Relaxed crystal structures

KMn2O(BO3) (C2), relaxed in r2SCAN+U:
{"group": "C2", "cell": {"a": 8.468, "b": 5.286, "c": 6.613, "beta": 122.46}, "sites": [["K", "2b", 0, 0.116, 0.5], ["Mn", "4c", 0.3994, 0.12, 0.1602], ["B", "2a", 0, 0.1242, 0], ["O", "2a", 0, 0.3858, 0], ["O", "4c", 0.1202, 0.9944, -0.0429], ["O", "2b", 0, 0.6122, 0.5]]}

MgMnO3 (R3c), relaxed in r2SCAN+U:
{"group": "R3c", "cell": {"a": 4.982, "c": 13.201}, "sites": [["Mg", "6a", 0, 0, 0.287], ["Mn", "6a", 0, 0, -0.0037], ["O", "18b", 0.0509, 0.348, 0.0664]]}

MnTeO3 (P63mc), relaxed in r2SCAN+U:
{"group": "P6_3mc", "cell": {"a": 5.728, "c": 5.658}, "sites": [["Mn", "2a", 0, 0, 0], ["Te", "2b", "1/3", "2/3", 0.0919], ["O", "6c", 0.1667, 0.8333, 0.2486]]}
